Relaxed structures from a DFT study of the reaction SiH4(g) + H* → SiH3* + H2(g) (exchange with a surface group; the molecule's Si atom gives one of its own H atoms to the leaving group, and takes the surface's) at a surface Si atom on H-covered 4H-SiC(0001)

They can include metastable forms and reference structures, such as a clean host or a free molecule. Learned potentials proposed many of the starting structures, and made any amorphous part.

A slab (C48H28Si49), relaxed in r2SCAN+rVV10 with the first 36 atoms held:
125
Lattice="10.6518 0 0 -5.3259 9.2247 0 0 0 27.5" pbc="T T F"
H 1.775 0 6
H 7.101 0 6
H -0.888 1.538 6
H 4.438 1.538 6
H 1.775 3.075 6
H 7.101 3.075 6
H -0.888 4.612 6
H 4.438 4.612 6
H -3.551 6.15 6
H 1.775 6.15 6
H -0.888 7.687 6
H 4.438 7.687 6
C 1.775 0 7.08
C 7.101 0 7.08
C -0.888 1.538 7.08
C 4.438 1.538 7.08
C 1.775 3.075 7.08
C 7.101 3.075 7.08
C -0.888 4.612 7.08
C 4.438 4.612 7.08
C -3.551 6.15 7.08
C 1.775 6.15 7.08
C -0.888 7.687 7.08
C 4.438 7.687 7.08
Si 3.551 0 7.707
Si 8.877 0 7.707
Si 0.888 1.538 7.707
Si 6.213 1.538 7.707
Si -1.775 3.075 7.707
Si 3.551 3.075 7.707
Si 0.888 4.612 7.707
Si 6.213 4.612 7.707
Si -1.775 6.15 7.707
Si 3.551 6.15 7.707
Si -4.438 7.687 7.707
Si 0.888 7.687 7.707
C 3.551 0 9.589
C 8.876 0 9.589
C 0.888 1.538 9.589
C 6.213 1.537 9.589
C -1.776 3.075 9.589
C 3.551 3.075 9.589
C 0.887 4.613 9.589
C 6.214 4.612 9.589
C -1.775 6.15 9.589
C 3.551 6.15 9.589
C -4.438 7.687 9.589
C 0.888 7.687 9.589
Si 0 0 10.223
Si 5.326 0 10.223
Si 2.663 1.537 10.222
Si 7.989 1.538 10.223
Si 0 3.075 10.222
Si 5.326 3.075 10.222
Si -2.663 4.613 10.223
Si 2.663 4.612 10.222
Si 5.326 6.15 10.223
Si 0 6.15 10.222
Si -2.663 7.687 10.223
Si 2.663 7.687 10.223
C 0 0 12.112
C 5.326 0 12.113
C 2.663 1.537 12.112
C 7.989 1.538 12.113
C 0 3.075 12.112
C 5.326 3.075 12.112
C -2.663 4.613 12.113
C 2.663 4.613 12.112
C 5.326 6.15 12.113
C 0 6.151 12.112
C -2.663 7.688 12.113
C 2.663 7.688 12.113
Si 3.551 0 12.741
Si 8.876 0 12.741
Si 0.887 1.537 12.738
Si 6.213 1.538 12.741
Si -1.775 3.075 12.74
Si 3.551 3.075 12.739
Si 0.887 4.613 12.739
Si 6.214 4.613 12.74
Si -1.775 6.15 12.741
Si 3.55 6.15 12.74
Si -4.438 7.687 12.74
Si 0.888 7.687 12.741
C 3.551 0 14.625
C 8.877 0 14.626
C 0.888 1.537 14.623
C 6.213 1.538 14.626
C -1.775 3.075 14.625
C 3.551 3.076 14.623
C 0.887 4.613 14.623
C 6.214 4.612 14.625
C -1.775 6.15 14.626
C 3.551 6.15 14.625
C -4.438 7.688 14.625
C 0.888 7.687 14.627
Si 1.775 0 15.243
Si 7.101 0 15.245
Si -0.887 1.538 15.244
Si 4.437 1.538 15.244
Si 1.775 3.075 15.236
Si 7.101 3.075 15.244
Si -0.887 4.612 15.244
Si 4.438 4.613 15.243
Si -3.551 6.15 15.244
Si 1.776 6.149 15.244
Si -0.888 7.688 15.244
Si 4.438 7.688 15.244
H 1.774 0.002 16.734
H 7.102 0.001 16.736
H -0.883 1.539 16.736
H 4.434 1.541 16.736
H 1.773 3.075 16.726
H 7.102 3.076 16.735
H -0.885 4.612 16.735
H 4.438 4.612 16.734
H -3.552 6.15 16.735
H 1.776 6.145 16.736
H -0.888 7.688 16.736
H 4.438 7.686 16.735
H 3.082 3.866 19.038
H 2.084 1.663 19.116
H 0.679 3.631 19.2
Si 1.981 3.056 19.611
H 2.081 3.064 21.09

A slab (C48H28Si49), relaxed in r2SCAN+rVV10 with the first 36 atoms held:
125
Lattice="10.6518 0 0 -5.3259 9.2247 0 0 0 27.5" pbc="T T F"
H 1.775 0 6
H 7.101 0 6
H -0.888 1.538 6
H 4.438 1.538 6
H 1.775 3.075 6
H 7.101 3.075 6
H -0.888 4.612 6
H 4.438 4.612 6
H -3.551 6.15 6
H 1.775 6.15 6
H -0.888 7.687 6
H 4.438 7.687 6
C 1.775 0 7.08
C 7.101 0 7.08
C -0.888 1.538 7.08
C 4.438 1.538 7.08
C 1.775 3.075 7.08
C 7.101 3.075 7.08
C -0.888 4.612 7.08
C 4.438 4.612 7.08
C -3.551 6.15 7.08
C 1.775 6.15 7.08
C -0.888 7.687 7.08
C 4.438 7.687 7.08
Si 3.551 0 7.707
Si 8.877 0 7.707
Si 0.888 1.538 7.707
Si 6.213 1.538 7.707
Si -1.775 3.075 7.707
Si 3.551 3.075 7.707
Si 0.888 4.612 7.707
Si 6.213 4.612 7.707
Si -1.775 6.15 7.707
Si 3.551 6.15 7.707
Si -4.438 7.687 7.707
Si 0.888 7.687 7.707
C 3.551 -0.001 9.589
C 8.876 0 9.59
C 0.888 1.537 9.589
C 6.214 1.537 9.589
C -1.775 3.075 9.589
C 3.551 3.074 9.59
C 0.888 4.612 9.589
C 6.214 4.612 9.589
C -1.774 6.149 9.589
C 3.551 6.149 9.589
C -4.438 7.686 9.59
C 0.888 7.687 9.589
Si 0 -0.001 10.223
Si 5.327 0 10.223
Si 2.663 1.536 10.223
Si 7.989 1.537 10.223
Si 0 3.075 10.223
Si 5.327 3.074 10.223
Si -2.663 4.612 10.223
Si 2.663 4.611 10.223
Si 0 6.15 10.223
Si 5.326 6.149 10.223
Si -2.663 7.686 10.223
Si 2.663 7.686 10.223
C 0 -0.001 12.113
C 5.327 -0.001 12.113
C 2.663 1.536 12.113
C 7.99 1.537 12.113
C 0 3.074 12.113
C 5.327 3.074 12.113
C -2.663 4.612 12.113
C 2.663 4.611 12.112
C 0 6.15 12.113
C 5.326 6.148 12.112
C -2.662 7.686 12.113
C 2.663 7.686 12.113
Si 8.877 -0.001 12.741
Si 0.888 1.536 12.74
Si 6.215 1.537 12.74
Si -1.775 3.075 12.741
Si 3.551 3.074 12.74
Si 0.888 4.612 12.74
Si 6.213 4.612 12.741
Si -1.775 6.149 12.741
Si 3.55 6.148 12.74
Si -4.438 7.686 12.74
Si 0.888 7.687 12.741
Si -1.775 9.223 12.74
C 8.877 -0.001 14.626
C 0.889 1.536 14.626
C 6.214 1.536 14.625
C -1.775 3.074 14.626
C 3.552 3.074 14.626
C 0.888 4.612 14.625
C 6.214 4.611 14.626
C -1.775 6.149 14.626
C 3.551 6.149 14.626
C -4.438 7.686 14.625
C 0.889 7.686 14.627
C -1.775 9.223 14.624
Si 7.102 -0.001 15.244
Si -0.887 1.536 15.244
Si 4.439 1.536 15.242
Si 1.776 3.075 15.243
Si 7.102 3.074 15.244
Si -0.887 4.611 15.245
Si 4.439 4.611 15.244
Si -3.55 6.149 15.244
Si 1.776 6.149 15.245
Si -0.887 7.686 15.243
Si 4.439 7.686 15.244
Si -3.549 9.223 15.243
H 7.103 0 16.736
H -0.887 1.536 16.735
H 4.44 1.532 16.733
H 1.772 3.081 16.733
H 7.101 3.074 16.736
H -0.884 4.611 16.737
H 4.439 4.614 16.735
H -3.551 6.15 16.735
H 1.776 6.144 16.737
H -0.886 7.686 16.735
H 4.44 7.685 16.735
H -3.547 9.22 16.734
H 1.64 1.477 18.939
H 3.582 2.925 18.935
Si 2.661 2.135 19.787
H 3.432 1.102 20.517
H 1.992 3.036 20.754

A slab (C48H26Si49), relaxed in r2SCAN+rVV10 with the first 36 atoms held:
123
Lattice="10.6518 0 0 -5.3259 9.2247 0 0 0 27.5" pbc="T T F"
H 1.775 0 6
H 7.101 0 6
H -0.888 1.538 6
H 4.438 1.538 6
H 1.775 3.075 6
H 7.101 3.075 6
H -0.888 4.612 6
H 4.438 4.612 6
H -3.551 6.15 6
H 1.775 6.15 6
H -0.888 7.687 6
H 4.438 7.687 6
C 1.775 0 7.08
C 7.101 0 7.08
C -0.888 1.538 7.08
C 4.438 1.538 7.08
C 1.775 3.075 7.08
C 7.101 3.075 7.08
C -0.888 4.612 7.08
C 4.438 4.612 7.08
C -3.551 6.15 7.08
C 1.775 6.15 7.08
C -0.888 7.687 7.08
C 4.438 7.687 7.08
Si 3.551 0 7.707
Si 8.877 0 7.707
Si 0.888 1.538 7.707
Si 6.213 1.538 7.707
Si -1.775 3.075 7.707
Si 3.551 3.075 7.707
Si 0.888 4.612 7.707
Si 6.213 4.612 7.707
Si -1.775 6.15 7.707
Si 3.551 6.15 7.707
Si -4.438 7.687 7.707
Si 0.888 7.687 7.707
C 3.549 0.002 9.588
C 8.877 0 9.588
C 0.888 1.539 9.59
C 6.213 1.538 9.588
C -1.773 3.075 9.588
C 3.549 3.075 9.59
C 0.888 4.611 9.59
C 6.213 4.612 9.588
C -1.775 6.15 9.588
C 3.549 6.148 9.588
C -4.439 7.688 9.588
C 0.887 7.687 9.588
Si 0.001 0.003 10.223
Si 5.325 0 10.22
Si 2.662 1.539 10.228
Si 7.99 1.538 10.22
Si 0.002 3.075 10.228
Si 5.323 3.075 10.223
Si -2.662 4.611 10.22
Si 2.662 4.611 10.228
Si 0.001 6.147 10.223
Si 5.325 6.149 10.22
Si -2.663 7.689 10.22
Si 2.663 7.686 10.22
C 0.002 0.004 12.114
C 5.324 0.001 12.107
C 2.662 1.54 12.122
C 7.991 1.539 12.107
C 0.003 3.075 12.122
C 5.321 3.075 12.114
C -2.661 4.611 12.107
C 2.662 4.61 12.122
C 0.002 6.146 12.114
C 5.324 6.148 12.107
C -2.663 7.69 12.107
C 2.663 7.685 12.107
Si 3.55 0.001 12.742
Si 6.216 1.538 12.73
Si -1.774 3.075 12.742
Si 6.216 4.612 12.73
Si 3.55 6.149 12.742
Si -1.776 6.152 12.73
Si 0.886 7.689 12.73
Si 6.212 7.686 12.73
Si 3.55 9.223 12.73
Si 0.889 1.54 12.758
Si 3.547 3.075 12.758
Si 0.889 4.61 12.758
C 3.549 0.002 14.63
C 6.221 1.538 14.607
C -1.773 3.075 14.631
C 6.221 4.612 14.607
C 3.549 6.148 14.631
C -1.779 6.157 14.607
C 0.883 7.694 14.607
C 6.209 7.681 14.607
C 3.547 9.218 14.607
C 0.888 1.538 14.657
C 3.551 3.075 14.657
C 0.888 4.612 14.657
Si 7.101 0 15.228
Si 4.458 1.532 15.243
Si 9.75 1.523 15.243
Si 7.1 3.075 15.235
Si -0.902 4.626 15.243
Si 4.458 4.618 15.243
Si -3.551 6.15 15.228
Si 1.77 6.169 15.243
Si -0.887 7.686 15.235
Si 4.439 7.688 15.235
Si -3.556 9.205 15.243
Si 1.776 3.075 15.322
H 7.101 0 16.719
H 4.537 1.504 16.729
H 9.685 1.467 16.729
H 7.084 3.075 16.726
H 4.538 4.645 16.729
H -0.967 4.683 16.729
H -3.551 6.15 16.719
H 1.754 6.253 16.729
H -0.879 7.672 16.726
H 4.447 7.702 16.726
H -3.572 9.122 16.729
H 2.4 1.992 16.974
H 0.518 3.077 16.989
H 2.401 4.163 16.985
Si 1.776 3.075 17.847
